Relaxed structures from a DFT study of these cases:
- V (Im-3m)
- pseudomorphic V on Pd(110)

They can include metastable forms and reference structures, such as a clean host or a free molecule. Learned potentials proposed many of the starting structures, and made any amorphous part.

Whole layers (Pd11V, net moment 0.9 μB), relaxed in r2SCAN+rVV10 with the first 3 atoms held:
12
Lattice="2.7509 0 0 0 3.8904 0 0 0 35.8" pbc="T T F"
Pd 0 0 2
Pd 1.375 1.945 3.376
Pd 0 0 4.751
Pd 1.375 1.945 6.14
Pd 0 0 7.505
Pd 1.375 1.945 8.889
Pd 0 0 10.268
Pd 1.375 1.945 11.65
Pd 0 0 13.038
Pd 1.375 1.945 14.439
Pd 0 0 15.907
V 1.375 1.945 16.958

Whole layers (Pd11V, net moment 1.6 μB), relaxed in PBEsol with the first 3 atoms held:
12
Lattice="2.7403 0 0 0 3.8754 0 0 0 35.6618" pbc="T T F"
Pd 0 0 1.992
Pd 1.37 1.938 3.362
Pd 0 0 4.733
Pd 1.37 1.938 6.112
Pd 0 0 7.475
Pd 1.37 1.938 8.85
Pd 0 0 10.224
Pd 1.37 1.938 11.603
Pd 0 0 12.975
Pd 1.37 1.938 14.37
Pd 0 0 15.839
V 1.37 1.938 16.798

Whole layers (Pd11V, net moment 1.9 μB), relaxed in rev-vdW-DF2 with the first 3 atoms held:
12
Lattice="2.769 0 0 0 3.916 0 0 0 36.0356" pbc="T T F"
Pd 0 0 2.013
Pd 1.385 1.958 3.398
Pd 0 0 4.782
Pd 1.385 1.958 6.177
Pd 0 0 7.554
Pd 1.384 1.958 8.943
Pd 0 0 10.331
Pd 1.384 1.958 11.724
Pd 2.769 0 13.113
Pd 1.384 1.958 14.522
Pd 2.769 0 16.013
V 1.384 1.958 16.98

Whole layers (Pd11V, net moment 0.1 μB), relaxed in RPBE with the first 3 atoms held:
12
Lattice="2.8144 0 0 0 3.9801 0 0 0 36.6255" pbc="T T F"
Pd 0 0 2.046
Pd 1.407 1.99 3.453
Pd 0 0 4.86
Pd 1.407 1.99 6.28
Pd 0 0 7.676
Pd 1.407 1.99 9.09
Pd 0 0 10.5
Pd 1.407 1.99 11.916
Pd 0 0 13.328
Pd 1.407 1.99 14.763
Pd 0 0 16.284
V 1.407 1.99 17.261

Whole layers (Pd11V2, net moment 0.9 μB), relaxed in PBEsol with the first 3 atoms held:
13
Lattice="2.7403 0 0 0 3.8754 0 0 0 35.6618" pbc="T T F"
Pd 0 0 1.992
Pd 1.37 1.938 3.362
Pd 0 0 4.733
Pd 1.37 1.938 6.112
Pd 2.74 0 7.475
Pd 1.37 1.938 8.849
Pd 0 0 10.226
Pd 1.37 1.938 11.6
Pd 0 0 12.982
Pd 1.37 1.938 14.378
Pd 0 0 15.785
V 1.369 1.938 16.975
V 2.739 0 18.283

Whole layers (Pd11V2, net moment 1.1 μB), relaxed in rev-vdW-DF2 with the first 3 atoms held:
13
Lattice="2.769 0 0 0 3.916 0 0 0 36.0356" pbc="T T F"
Pd 0 0 2.013
Pd 1.385 1.958 3.398
Pd 0 0 4.782
Pd 1.384 1.958 6.177
Pd 2.767 0 7.553
Pd 1.383 1.958 8.941
Pd 2.767 0 10.333
Pd 1.382 1.958 11.72
Pd 2.767 0 13.117
Pd 1.382 1.958 14.529
Pd 2.766 0 15.949
V 1.382 1.958 17.141
V 2.766 0 18.472

Whole layers (Pd11V2, net moment 3.2 μB), relaxed in RPBE with the first 3 atoms held:
13
Lattice="2.8144 0 0 0 3.9801 0 0 0 36.6255" pbc="T T F"
Pd 0 0 2.046
Pd 1.407 1.99 3.453
Pd 0 0 4.86
Pd 1.406 1.99 6.28
Pd 2.813 0 7.675
Pd 1.404 1.99 9.087
Pd 2.81 0 10.502
Pd 1.401 1.99 11.911
Pd 2.807 0 13.333
Pd 1.398 1.99 14.774
Pd 2.805 0 16.218
V 1.397 1.99 17.41
V 2.804 0 18.797

Whole layers (Pd11V2, net moment 4.5 μB), relaxed in r2SCAN+rVV10 with the first 3 atoms held:
13
Lattice="2.7509 0 0 0 3.8904 0 0 0 35.8" pbc="T T F"
Pd 0 0 2
Pd 1.375 1.945 3.376
Pd 0 0 4.751
Pd 1.375 1.945 6.141
Pd 2.75 0 7.504
Pd 1.373 1.945 8.887
Pd 2.748 0 10.269
Pd 1.371 1.945 11.646
Pd 2.745 0 13.04
Pd 1.369 1.945 14.44
Pd 2.744 0 15.868
V 1.369 1.945 17.037
V 2.743 0 18.49

Whole layers (Pd11V2, net moment 4.9 μB), relaxed in r2SCAN+rVV10 with the first 3 atoms held:
13
Lattice="2.7509 0 0 0 3.8904 0 0 0 35.8" pbc="T T F"
Pd 0 0 2
Pd 1.375 1.945 3.376
Pd 0 0 4.751
Pd 1.375 1.945 6.14
Pd 0 0 7.503
Pd 1.375 1.945 8.885
Pd 0 0 10.268
Pd 1.375 1.945 11.642
Pd 0 0 13.042
Pd 1.375 1.945 14.432
Pd 0 0 15.928
V 1.375 1.945 16.932
V 1.375 0 18.469

Whole layers (Pd11V2, net moment 4.6 μB), relaxed in r2SCAN+rVV10 with the first 3 atoms held:
13
Lattice="2.7509 0 0 0 3.8904 0 0 0 35.8" pbc="T T F"
Pd 0 0 2
Pd 1.375 1.945 3.376
Pd 0 0 4.751
Pd 1.375 1.945 6.142
Pd 0 0 7.505
Pd 1.375 1.945 8.891
Pd 0 0 10.269
Pd 1.375 1.945 11.652
Pd 0 0 13.029
Pd 1.375 1.945 14.458
Pd 0 0 15.757
V 0 1.945 17.13
V 1.375 0 18.296

Whole layers (Pd11V2, net moment 5.2 μB), relaxed in r2SCAN+rVV10 with the first 3 atoms held:
13
Lattice="2.7509 0 0 0 3.8904 0 0 0 35.8" pbc="T T F"
Pd 0 0 2
Pd 1.375 1.945 3.376
Pd 0 0 4.751
Pd 1.375 1.945 6.141
Pd 0 0 7.505
Pd 1.375 1.945 8.891
Pd 0 0 10.266
Pd 1.375 1.945 11.651
Pd 0 0 13.026
Pd 1.375 1.945 14.454
Pd 0 0 15.764
V 0 1.945 17.116
V 0 0 18.587

Whole layers (Pd11V3, net moment 0.6 μB), relaxed in PBEsol with the first 3 atoms held:
14
Lattice="2.7403 0 0 0 3.8754 0 0 0 35.6618" pbc="T T F"
Pd 0 0 1.992
Pd 1.37 1.938 3.362
Pd 0 0 4.733
Pd 1.37 1.938 6.112
Pd 0.001 0 7.475
Pd 1.37 1.938 8.849
Pd 0.001 0 10.224
Pd 1.372 1.938 11.596
Pd 0.001 0 12.979
Pd 1.378 1.938 14.374
Pd 0.011 0 15.788
V 1.233 1.938 16.977
V 2.046 0 18.259
V 0.352 1.938 19.251

Whole layers (Pd11V3, net moment 0.9 μB), relaxed in rev-vdW-DF2 with the first 3 atoms held:
14
Lattice="2.769 0 0 0 3.916 0 0 0 36.0356" pbc="T T F"
Pd 0 0 2.013
Pd 1.385 1.958 3.398
Pd 0 0 4.782
Pd 1.386 1.958 6.177
Pd 0.002 0 7.553
Pd 1.388 1.958 8.942
Pd 0.005 0 10.331
Pd 1.392 1.958 11.718
Pd 0.008 0 13.116
Pd 1.401 1.958 14.527
Pd 0.019 0 15.954
V 1.243 1.958 17.149
V 2.065 0 18.431
V 0.358 1.958 19.423

Whole layers (Pd11V3, net moment 3.2 μB), relaxed in RPBE with the first 3 atoms held:
14
Lattice="2.8144 0 0 0 3.9801 0 0 0 36.6255" pbc="T T F"
Pd 0 0 2.046
Pd 1.407 1.99 3.453
Pd 0 0 4.86
Pd 1.408 1.99 6.28
Pd 0.002 0 7.676
Pd 1.41 1.99 9.088
Pd 0.004 0 10.502
Pd 1.411 1.99 11.911
Pd 0.004 0 13.334
Pd 1.422 1.99 14.772
Pd 0.018 0 16.219
V 1.252 1.99 17.416
V 2.067 0 18.72
V 0.353 1.99 19.732

Whole layers (Pd11V3, net moment 4.1 μB), relaxed in r2SCAN+rVV10 with the first 3 atoms held:
14
Lattice="2.7509 0 0 0 3.8904 0 0 0 35.8" pbc="T T F"
Pd 0 0 2
Pd 1.375 1.945 3.376
Pd 0 0 4.751
Pd 1.376 1.945 6.141
Pd 0 0 7.505
Pd 1.376 1.945 8.889
Pd 0 0 10.271
Pd 1.376 1.945 11.649
Pd 0.003 0 13.042
Pd 1.367 1.945 14.446
Pd 2.732 0 15.86
V 1.54 1.945 17.037
V 0.76 0 18.325
V 2.46 1.945 19.413

Whole layers (Pd11V3, net moment 1.7 μB), relaxed in r2SCAN+rVV10 with the first 3 atoms held:
14
Lattice="2.7509 0 0 0 3.8904 0 0 0 35.8" pbc="T T F"
Pd 0 0 2
Pd 1.375 1.945 3.376
Pd 0 0 4.751
Pd 1.375 1.945 6.141
Pd 0 0 7.506
Pd 1.375 1.945 8.888
Pd 0 0 10.272
Pd 1.375 1.945 11.647
Pd 0 0 13.044
Pd 1.375 1.945 14.441
Pd 0 0 15.909
V 1.375 1.945 16.934
V 1.375 0 18.352
V 1.375 1.945 19.652

Whole layers (Pd11V3, net moment 4.1 μB), relaxed in r2SCAN+rVV10 with the first 3 atoms held:
14
Lattice="2.7509 0 0 0 3.8904 0 0 0 35.8" pbc="T T F"
Pd 0 0 2
Pd 1.375 1.945 3.376
Pd 0 0 4.751
Pd 1.377 1.945 6.141
Pd 0.003 0 7.506
Pd 1.379 1.945 8.889
Pd 0.006 0 10.271
Pd 1.382 1.945 11.65
Pd 0.006 0 13.043
Pd 1.393 1.945 14.447
Pd 0.029 0 15.861
V 1.222 1.945 17.037
V 2.002 0 18.326
V 0.303 1.945 19.414

Whole layers (Pd11V3, net moment 1.9 μB), relaxed in r2SCAN+rVV10 with the first 3 atoms held:
14
Lattice="2.7509 0 0 0 3.8904 0 0 0 35.8" pbc="T T F"
Pd 0 0 2
Pd 1.375 1.945 3.376
Pd 0 0 4.751
Pd 1.375 1.945 6.141
Pd 0 0 7.505
Pd 1.375 1.945 8.89
Pd 0 0 10.267
Pd 1.375 1.945 11.65
Pd 0 0 13.023
Pd 1.375 1.945 14.458
Pd 0 0 15.733
V 0 1.945 17.114
V 1.375 0 18.167
V 1.375 1.945 19.531

Whole layers (Pd11V3, net moment 4.4 μB), relaxed in r2SCAN+rVV10 with the first 3 atoms held:
14
Lattice="2.7509 0 0 0 3.8904 0 0 0 35.8" pbc="T T F"
Pd 0 0 2
Pd 1.375 1.945 3.376
Pd 0 0 4.751
Pd 1.375 1.945 6.14
Pd 0 0 7.503
Pd 1.375 1.945 8.89
Pd 0 0 10.264
Pd 1.375 1.945 11.65
Pd 0 0 13.025
Pd 1.375 1.945 14.456
Pd 0 0 15.767
V 0 1.945 17.106
V 0 0 18.558
V 1.375 1.945 19.472

Whole layers (Pd11V3, net moment 5.3 μB), relaxed in r2SCAN+rVV10 with the first 3 atoms held:
14
Lattice="2.7509 0 0 0 3.8904 0 0 0 35.8" pbc="T T F"
Pd 0 0 2
Pd 1.375 1.945 3.376
Pd 0 0 4.751
Pd 1.375 1.945 6.141
Pd 0 0 7.504
Pd 1.375 1.945 8.891
Pd 0 0 10.265
Pd 1.375 1.945 11.653
Pd 0 0 13.024
Pd 1.375 1.945 14.463
Pd 0 0 15.762
V 0 1.945 17.12
V 0 0 18.533
V 0 1.945 19.869

Whole layers (Pd11V, net moment 1.1 μB), relaxed in r2SCAN+rVV10 with the first 3 atoms held:
12
Lattice="2.7509 0 0 0 3.8904 0 0 0 35.8" pbc="T T F"
Pd 0 0 2
Pd 1.375 1.945 3.376
Pd 0 0 4.751
Pd 1.375 1.945 6.142
Pd 0 0 7.508
Pd 1.375 1.945 8.895
Pd 0 0 10.275
Pd 1.375 1.945 11.649
Pd 0 0 13.054
Pd 1.375 1.945 14.43
V 0 0 15.677
Pd 1.375 1.945 17.059

Whole layers (Pd11V, net moment 0.2 μB), relaxed in PBEsol with the first 3 atoms held:
12
Lattice="2.7403 0 0 0 3.8754 0 0 0 35.6618" pbc="T T F"
Pd 0 0 1.992
Pd 1.37 1.938 3.362
Pd 0 0 4.733
Pd 1.37 1.938 6.114
Pd 0 0 7.477
Pd 1.37 1.938 8.858
Pd 0 0 10.234
Pd 1.37 1.938 11.595
Pd 0 0 13.005
Pd 1.37 1.938 14.357
V 0 0 15.537
Pd 1.37 1.938 16.937

Whole layers (Pd11V, net moment 0.3 μB), relaxed in rev-vdW-DF2 with the first 3 atoms held:
12
Lattice="2.769 0 0 0 3.916 0 0 0 36.0356" pbc="T T F"
Pd 0 0 2.013
Pd 1.385 1.958 3.398
Pd 0 0 4.782
Pd 1.385 1.958 6.179
Pd 0 0 7.556
Pd 1.385 1.958 8.951
Pd 0 0 10.342
Pd 1.385 1.958 11.718
Pd 0 0 13.142
Pd 1.385 1.958 14.507
V 0 0 15.696
Pd 1.385 1.958 17.117

Whole layers (Pd11V, net moment 0.4 μB), relaxed in RPBE with the first 3 atoms held:
12
Lattice="2.8144 0 0 0 3.9801 0 0 0 36.6255" pbc="T T F"
Pd 0 0 2.046
Pd 1.407 1.99 3.453
Pd 0 0 4.86
Pd 1.407 1.99 6.281
Pd 0 0 7.679
Pd 1.407 1.99 9.097
Pd 0 0 10.51
Pd 1.407 1.99 11.913
Pd 0 0 13.36
Pd 1.407 1.99 14.755
V 0 0 15.974
Pd 1.407 1.99 17.411
